Relaxed surfaces of CsZr3N12Hf6 (P31m)

Miller indices refer to the conventional cell with roughly a = 5.6 Å, c = 12.7 Å. A slab's termination, or an adsorbate's site, needn't be the most stable one. Unless it was free, the lattice is the bulk crystal's, which may come from another functional.

A (0001) slab (2 Cs, 12 Hf, 24 N and 6 Zr atoms), relaxed in PBEsol with the first 18 atoms held:
44
Lattice="5.6125 0 0 0 9.7211 0 0 0 29.0698" pbc="T T F"
N 2.806 1.62 13.242
N 0 3.24 13.242
N 0 6.481 13.242
N 2.806 8.101 13.242
N 0 0 13.257
N 2.806 4.861 13.257
Zr 1.873 0 14.494
Zr 4.676 1.622 14.494
Zr 1.87 3.239 14.494
Zr 4.679 4.861 14.494
Zr 1.87 6.482 14.494
Zr 4.676 8.099 14.494
N 3.742 0 15.737
N 0.935 1.62 15.737
N 3.741 3.241 15.737
N 0.936 4.861 15.737
N 3.741 6.48 15.737
N 0.935 8.101 15.737
Cs 0.012 0 8.485
N 1.848 0 10.861
N 4.689 1.586 10.855
N 1.873 3.226 10.885
N 4.68 4.861 10.881
N 1.873 6.495 10.885
N 4.689 8.135 10.855
Hf 3.721 0 11.721
Hf 0.939 1.632 11.73
Hf 3.75 3.236 11.665
Hf 0.943 4.861 11.672
Hf 3.75 6.485 11.665
Hf 0.939 8.089 11.73
Hf 2.807 4.861 17.18
Hf 5.607 0 17.319
Hf 2.804 1.622 17.312
Hf 0 3.243 17.309
Hf 0 6.479 17.309
Hf 2.804 8.099 17.312
N 1.871 0 18.102
N 4.675 1.633 18.113
N 1.885 3.276 18.12
N 4.649 4.861 18.131
N 1.885 6.445 18.12
N 4.675 8.088 18.113
Cs 2.822 4.861 20.539

A (2-1-13) slab (5 Cs, 30 Hf, 60 N and 15 Zr atoms), relaxed in PBEsol with the first 22 atoms held:
110
Lattice="9.7211 0 0 4.8606 15.2285 0 0 0 26.4399" pbc="T T F"
Cs 9.721 2.218 12.867
N 4.861 14.118 12.886
N 8.113 14.106 12.904
N 11.329 14.106 12.904
N 4.861 11.093 13.142
N 8.101 11.093 13.141
N 11.341 11.093 13.141
Hf 9.721 6.182 13.24
Zr 3.239 9.541 13.233
Zr 6.482 9.541 13.233
Zr 9.721 9.539 13.236
Hf 6.481 12.923 13.233
Hf 9.721 12.87 13.198
Hf 12.961 12.923 13.233
Hf 3.232 6.174 13.252
Hf 6.489 6.174 13.252
N 4.861 7.992 13.33
N 8.101 7.98 13.321
N 11.341 7.98 13.321
N 1.609 4.963 13.573
N 4.861 4.974 13.557
N 8.112 4.963 13.573
N 3.249 1.781 8.096
N 6.472 1.781 8.096
N 9.721 1.803 8.064
Hf 4.861 0.703 8.448
Cs 9.721 4.669 8.388
Hf 1.621 0.762 8.499
Hf 8.1 0.762 8.499
N 4.861 14.052 8.558
N 8.101 14.053 8.555
N 11.342 14.053 8.555
N 4.861 11.071 8.714
N 8.102 11.068 8.716
N 11.34 11.068 8.716
Zr 6.484 12.686 8.712
Zr 9.721 12.684 8.725
Zr 12.958 12.686 8.712
Hf 3.239 9.4 8.83
Hf 6.482 9.4 8.83
Hf 9.721 9.404 8.836
N 8.106 8.148 8.872
N 11.337 8.148 8.872
N 4.861 8.167 8.881
Cs 4.861 3.703 10.366
N 4.861 0.496 10.522
N 1.605 0.491 10.56
N 8.116 0.491 10.56
N 6.479 12.648 10.817
N 9.721 12.647 10.823
N 12.963 12.648 10.817
Hf 4.861 7.696 10.908
Hf 8.096 7.68 10.904
Hf 11.347 7.68 10.904
N 3.238 9.497 10.943
N 6.483 9.497 10.943
N 9.721 9.498 10.946
Hf 4.861 14.513 10.854
Hf 8.101 14.572 10.891
Hf 11.342 14.572 10.891
Zr 4.861 11.11 10.969
Zr 8.097 11.11 10.967
Zr 11.346 11.11 10.967
N 3.248 6.487 11.217
N 6.473 6.487 11.217
N 9.721 6.482 11.197
N 9.721 12.585 15.238
N 6.474 12.591 15.26
N 12.969 12.591 15.26
Zr 4.861 7.967 15.5
Zr 8.103 7.976 15.5
Zr 11.339 7.976 15.5
N 3.243 9.579 15.523
N 6.478 9.579 15.523
N 9.721 9.583 15.525
Cs 4.861 0.534 15.58
Hf 1.631 4.53 15.598
Hf 4.861 4.525 15.583
Hf 8.09 4.53 15.598
N 3.24 6.427 15.644
N 6.481 6.427 15.644
N 9.721 6.443 15.646
Hf 4.861 11.386 15.557
Hf 8.099 11.409 15.576
Hf 11.343 11.409 15.576
N 3.248 3.352 15.934
N 6.473 3.352 15.934
N 9.721 3.372 15.907
Hf 3.241 9.677 17.638
Hf 6.48 9.677 17.638
Hf 9.721 9.682 17.64
N 4.861 10.926 17.593
N 8.097 10.914 17.592
N 11.345 10.914 17.592
Zr 9.721 6.411 17.747
N 4.861 8.007 17.746
Zr 3.241 6.394 17.75
Zr 6.48 6.394 17.75
N 8.098 8.009 17.753
N 11.344 8.009 17.753
N 1.617 5.034 17.905
N 4.861 5.029 17.922
N 8.104 5.034 17.905
Cs 4.861 14.689 17.875
Hf 3.229 3.112 18.002
Hf 6.492 3.112 18.002
Hf 9.721 3.155 17.987
N 1.595 2.091 18.426
N 4.861 2.076 18.353
N 8.126 2.091 18.426

A (2-1-13) slab (5 Cs, 30 Hf, 60 N and 15 Zr atoms), relaxed in PBEsol with the first 44 atoms held:
110
Lattice="9.7211 0 0 4.8606 15.2285 0 0 0 28.0526" pbc="T T F"
Cs 9.721 2.218 12.847
N 4.861 14.118 12.867
N 8.113 14.106 12.885
N 11.329 14.106 12.885
N 4.861 11.093 13.123
N 8.101 11.093 13.122
N 11.341 11.093 13.122
Hf 3.232 6.174 13.232
Hf 6.489 6.174 13.232
Hf 9.721 6.182 13.22
Zr 3.239 9.541 13.214
Zr 6.482 9.541 13.214
Zr 9.721 9.539 13.216
Hf 6.481 12.923 13.214
Hf 9.721 12.87 13.179
Hf 12.961 12.923 13.214
N 4.861 7.992 13.31
N 8.101 7.98 13.302
N 11.341 7.98 13.302
N 4.861 4.974 13.537
N 1.609 4.963 13.553
N 8.112 4.963 13.553
Cs 4.861 0.667 15.186
N 6.468 12.555 15.223
N 9.721 12.567 15.205
N 12.974 12.555 15.223
N 3.241 9.542 15.46
N 6.48 9.542 15.46
N 9.721 9.541 15.461
Hf 4.861 11.319 15.517
Hf 1.628 4.623 15.571
Hf 4.861 4.631 15.559
Hf 8.093 4.623 15.571
N 3.24 6.428 15.64
N 6.481 6.428 15.64
N 9.721 6.441 15.649
Zr 4.861 7.988 15.554
Zr 8.099 7.989 15.552
Zr 11.343 7.989 15.552
Hf 8.101 11.371 15.552
Hf 11.341 11.371 15.552
N 3.251 3.412 15.892
N 6.47 3.412 15.892
N 9.721 3.422 15.876
N 9.721 1.581 7.794
N 3.265 1.749 8.002
N 6.456 1.749 8.002
Hf 1.648 0.728 8.423
Hf 4.861 0.685 8.422
Hf 8.073 0.728 8.423
N 8.098 14.051 8.518
N 11.344 14.051 8.518
N 4.861 14.012 8.552
N 4.861 11.064 8.701
N 8.106 11.076 8.702
N 11.336 11.076 8.702
Zr 6.483 12.68 8.688
Zr 9.721 12.681 8.698
Zr 12.959 12.68 8.688
Hf 3.245 9.403 8.808
Hf 6.477 9.403 8.808
Hf 9.721 9.402 8.804
N 4.861 8.162 8.873
N 8.098 8.178 8.858
N 11.345 8.178 8.858
Cs 4.861 4.243 9.19
N 1.605 0.481 10.502
N 4.861 0.48 10.489
N 8.116 0.481 10.502
N 6.483 12.643 10.8
N 9.721 12.647 10.799
N 12.959 12.643 10.8
Hf 4.861 14.522 10.813
Hf 4.861 7.708 10.909
Hf 8.1 7.664 10.869
Hf 11.343 7.664 10.869
N 3.242 9.517 10.93
N 6.479 9.517 10.93
N 9.721 9.514 10.927
Zr 4.861 11.124 10.944
Zr 8.097 11.115 10.938
Zr 11.345 11.115 10.938
Hf 8.097 14.574 10.863
Hf 11.345 14.574 10.863
N 3.254 6.505 11.204
N 6.468 6.505 11.204
N 9.721 6.507 11.207
Cs 4.861 14.854 17.169
Hf 3.24 9.673 17.622
Hf 6.481 9.673 17.622
Hf 9.721 9.67 17.62
N 4.861 10.917 17.564
N 8.103 10.925 17.584
N 11.339 10.925 17.584
Zr 3.242 6.401 17.774
Zr 6.479 6.401 17.774
Zr 9.721 6.408 17.772
N 4.861 8.022 17.779
N 8.101 8.024 17.779
N 11.341 8.024 17.779
Hf 3.227 3.119 17.932
Hf 6.494 3.119 17.932
Hf 9.721 3.148 17.939
N 1.621 5.039 17.932
N 4.861 5.042 17.943
N 8.1 5.039 17.932
N 1.609 2.047 18.315
N 4.861 2.03 18.293
N 8.112 2.047 18.315
Cs 9.721 14.664 19.031

A (10-11) slab (3 Cs, 18 Hf, 36 N and 9 Zr atoms), relaxed in PBEsol with the first 22 atoms held:
66
Lattice="5.6125 0 0 2.8062 13.5889 0 0 0 29.5326" pbc="T T F"
Hf 2.806 0.834 12.729
N 2.806 10.101 12.809
N 4.663 1.644 13.039
Zr 4.676 11.27 13.258
N 1.877 7.301 13.483
N 6.548 12.431 13.701
Hf 3.746 8.084 13.762
Cs 2.806 4.225 14.028
Hf 5.612 0.314 14.265
N 5.612 9.522 14.322
N 1.878 1.069 14.541
Zr 7.482 10.692 14.768
N 4.664 6.725 14.985
N 3.741 11.852 15.215
Hf 6.538 7.502 15.283
N 2.806 8.957 15.84
Hf 5.612 13.323 15.778
N 4.684 0.481 16.077
Zr 4.679 10.112 16.283
N 1.877 6.15 16.488
N 6.548 11.272 16.727
Hf 3.746 6.919 16.804
Hf 5.78 2.242 8.225
N 1.813 3.196 8.403
N 5.845 11.802 8.518
Zr 7.507 12.841 8.864
N 4.762 8.874 9.03
N 0.946 0.612 9.229
Hf 6.383 9.87 9.334
Hf 2.772 2.028 9.707
Cs 5.742 5.926 9.692
N 4.743 2.744 9.83
N 2.809 11.323 9.885
Zr 4.715 12.437 10.091
N 1.828 8.462 10.417
N 6.607 13.579 10.644
Hf 3.722 9.228 10.656
Hf 5.622 1.466 11.233
N 5.628 10.644 11.286
N 1.895 2.237 11.518
Zr 7.533 11.833 11.791
N 4.671 7.886 11.965
Hf 6.543 8.644 12.239
N 3.762 13.007 12.212
N 5.596 8.372 17.318
Hf 2.814 12.723 17.297
N 4.685 13.479 17.572
Zr 7.439 9.548 17.748
N 4.665 5.564 18.04
Hf 6.547 6.323 18.309
N 3.729 10.722 18.254
N 2.749 7.801 18.894
Hf 5.633 12.153 18.882
N 7.529 12.905 19.121
Zr 4.636 8.943 19.449
Cs 0.725 1.966 19.642
N 1.811 5.065 19.731
N 6.542 10.049 19.652
Hf 3.785 5.765 19.839
Hf 2.974 11.515 20.214
N 5.602 7.185 20.323
N 4.598 12.501 20.51
Zr 1.845 8.539 20.672
N 3.508 9.575 21.022
N 4.745 4.598 21.145
Hf 6.381 5.558 21.333

A (10-13) slab (4 Cs, 24 Hf, 48 N and 12 Zr atoms), relaxed in PBEsol with the first 32 atoms held:
88
Lattice="5.6125 0 0 2.8062 19.3302 0 0 0 29.2865" pbc="T T F"
N 4.664 17.947 12.437
N 4.684 9.496 12.579
N 0.936 5.48 12.919
Zr 1.87 3.441 13.047
Hf 5.612 7.736 13.044
Hf 6.538 18.493 13.065
N 2.806 1.398 13.165
N 7.49 16.733 13.493
Cs 5.612 12.523 13.608
N 1.878 8.255 13.659
N 3.741 4.258 13.983
Zr 4.676 2.221 14.108
Hf 2.806 6.473 14.06
Hf 3.746 17.265 14.134
N 5.612 0.185 14.24
N 4.683 15.494 14.572
N 4.663 7.042 14.715
N 0.935 3.035 15.047
Zr 1.873 0.997 15.173
Hf 5.612 5.292 15.172
Hf 6.553 16.055 15.186
N 5.612 18.284 15.292
N 7.47 14.28 15.628
N 1.878 5.829 15.77
N 3.742 1.813 16.11
Hf 2.806 4.07 16.235
Zr 7.482 19.104 16.237
Hf 3.732 14.826 16.255
N 2.806 17.061 16.356
N 4.683 13.067 16.684
Cs 2.806 8.856 16.799
N 4.684 4.588 16.85
N 1.897 3.581 8.207
Hf 5.917 12.03 8.383
N 6.789 10.237 8.678
Hf 3.592 4.125 8.922
N 2.94 6.39 9.028
Zr 2.054 8.339 8.971
N 7.454 12.92 9.037
N 4.613 2.391 9.215
Hf 0.911 2.884 9.749
Hf 2.789 11.317 9.825
N 3.685 9.087 9.855
Zr 4.615 7.015 10.031
N 4.798 11.814 9.997
N 5.561 5.112 10.099
N 1.837 1.106 10.315
Cs 2.668 16.18 10.529
N 6.592 7.996 10.748
Hf 5.631 10.078 10.805
Hf 3.719 1.595 10.862
Zr 1.811 5.821 10.86
N 2.806 3.848 10.981
N 7.478 19.15 11.369
N 1.84 10.78 11.535
N 3.749 6.712 11.89
Hf 0.927 0.41 11.978
Zr 4.697 4.612 12.022
Hf 2.804 9.007 12.019
N 5.601 2.629 12.146
N 0.946 0.593 17.134
Hf 5.628 2.809 17.277
Hf 6.547 13.575 17.295
Zr 4.657 17.927 17.251
N 5.604 15.844 17.395
N 1.883 11.787 17.787
N 1.879 3.358 17.938
N 6.547 18.735 18.322
Hf 2.866 1.589 18.369
Zr 7.532 16.738 18.397
Hf 3.72 12.486 18.454
N 2.765 14.57 18.518
N 4.736 2.145 18.989
N 3.778 17.491 19.19
N 4.552 10.778 19.305
Zr 4.731 15.568 19.267
N 5.674 13.512 19.445
Hf 5.648 0.309 19.51
Hf 6.554 11.307 19.516
N 1.925 0.913 20.073
N 1.912 9.722 20.294
Zr 7.313 14.275 20.314
N 6.402 16.228 20.263
Hf 5.778 18.471 20.351
N 2.58 12.394 20.636
Cs 0.948 3.709 20.802
Hf 3.451 10.604 20.938
N 7.436 19.096 21.097
